Relaxed surfaces of AgAl9P4Se8 (C2)

Miller indices refer to the conventional cell with roughly a = 11.0 Å, b = 11.0 Å, c = 8.9 Å, beta = 108.0°. A slab's termination, or an adsorbate's site, needn't be the most stable one. Unless it was free, the lattice is the bulk crystal's, which may come from another functional.

A (001) slab (4 Ag, 36 Al, 16 P and 32 Se atoms), relaxed in r2SCAN:
88
Lattice="10.9785 0 0 0 10.9799 0 0 0 31.3237" pbc="T T F"
Ag 10.925 0.039 8.11
Se 9.534 4.045 8.526
Se 6.808 6.822 8.55
Se 1.65 1.715 8.563
Se 4.103 4.189 8.639
Se 1.42 6.904 8.611
Se 9.273 9.317 8.648
Se 4.037 9.532 8.646
Se 6.916 1.426 8.714
Al 5.463 10.954 9.81
Al 8.219 5.46 9.895
Al 2.54 0.022 9.994
Al 10.951 2.874 9.969
Al 2.713 5.521 10.03
Al 5.463 7.968 10.031
Al 10.967 8.125 9.998
Al 8.395 0.004 10.122
Al 5.464 2.992 10.068
P 4.134 1.317 11.349
P 6.917 4.183 11.446
P 9.55 6.797 11.363
P 1.292 9.611 11.387
P 6.759 9.628 11.407
P 9.693 1.438 11.457
P 1.334 4.142 11.453
P 4.072 6.847 11.533
Al 8.194 2.735 12.781
Al 2.729 2.808 12.775
Al 5.459 5.427 12.799
Al 10.965 5.56 12.784
Al 2.639 8.239 12.778
Al 8.296 8.184 12.752
Al 10.934 10.929 12.792
Al 5.484 0.054 12.888
Se 6.775 1.482 14.217
Se 4.278 3.888 14.176
Se 1.17 7.05 14.206
Se 9.629 9.508 14.159
Se 1.332 1.41 14.258
Se 9.64 4.088 14.299
Se 6.787 6.933 14.274
Se 4.113 9.577 14.3
Ag 2.728 5.461 15.501
Al 8.215 5.512 15.634
Al 2.717 0.022 15.69
Ag 8.203 10.951 15.823
Se 4.145 1.443 17.05
Se 6.819 4.087 17.023
Se 1.291 9.578 17.025
Se 9.761 1.56 17.118
Se 9.599 6.9 17.065
Se 4.156 6.972 17.107
Se 6.653 9.378 17.148
Se 1.303 4.018 17.164
Al 5.447 5.544 18.436
Al 10.945 0.07 18.54
Al 8.293 2.749 18.546
Al 10.975 5.439 18.532
Al 2.738 8.225 18.543
Al 8.202 8.298 18.548
Al 5.472 10.916 18.525
Al 2.635 2.694 18.571
P 6.859 1.357 19.791
P 4.173 4.138 19.916
P 9.639 4.121 19.937
P 1.239 6.928 19.866
P 9.597 9.632 19.871
P 4.014 9.673 19.878
P 1.382 1.307 19.96
P 6.797 6.807 19.975
Al 2.537 5.493 21.202
Al 8.219 0.031 21.294
Al 5.468 2.478 21.293
Al 10.943 2.635 21.325
Al 8.391 5.512 21.33
Al 5.468 8.482 21.256
Al 10.959 8.364 21.355
Al 2.712 10.95 21.429
Al 5.469 5.465 21.514
Se 4.016 6.916 22.609
Se 9.512 1.414 22.713
Se 1.658 3.827 22.676
Se 6.894 4.042 22.678
Se 6.828 9.679 22.685
Se 4.123 1.332 22.774
Se 9.281 7.205 22.76
Se 1.398 9.535 22.797
Ag 0.006 5.529 23.214

A (001) slab (2 Ag, 18 Al, 8 P and 16 Se atoms), relaxed in r2SCAN with the first 20 atoms held:
44
Lattice="7.7634 0 0 -0.001 7.7634 0 0 0 29.9574" pbc="T T F"
P 5.788 0.018 11.431
P 1.962 3.843 11.431
P 5.789 3.845 11.504
Al 0.023 7.71 12.739
Al 0.025 3.922 12.783
Al 3.843 3.927 12.84
Al 3.841 7.71 12.792
Se 0.179 5.832 14.164
Se 3.666 5.834 14.215
Se 3.932 1.924 14.296
Se 7.707 1.923 14.256
Al 1.93 1.918 15.662
Ag 5.825 5.786 15.662
Se 1.923 7.68 17.028
Se 5.778 0.181 17.108
Se 1.925 3.904 17.067
Se 5.78 3.669 17.159
Al 3.902 0.006 18.532
Al 7.685 0.005 18.484
Al 7.689 3.823 18.54
Al 4.584 3.902 7.004
Ag 7.668 7.741 8.001
Se 3.891 1.884 8.572
Se 7.725 2.301 8.594
Se 3.893 5.871 8.639
Se 7.729 5.44 8.675
Al 1.936 1.974 10
Al 5.799 1.962 10.061
Al 1.941 5.774 10.072
Al 5.8 5.785 10.127
P 1.933 0.02 11.347
Al 3.879 3.821 18.597
P 7.756 5.809 19.809
P 3.828 1.896 19.94
P 7.759 1.899 19.887
P 3.827 5.812 19.859
Al 5.811 5.803 21.226
Al 1.89 1.904 21.328
Al 5.814 1.905 21.278
Al 1.889 5.807 21.272
Se 1.854 3.874 22.698
Se 5.845 3.873 22.656
Se 1.846 7.718 22.724
Se 5.849 7.716 22.677
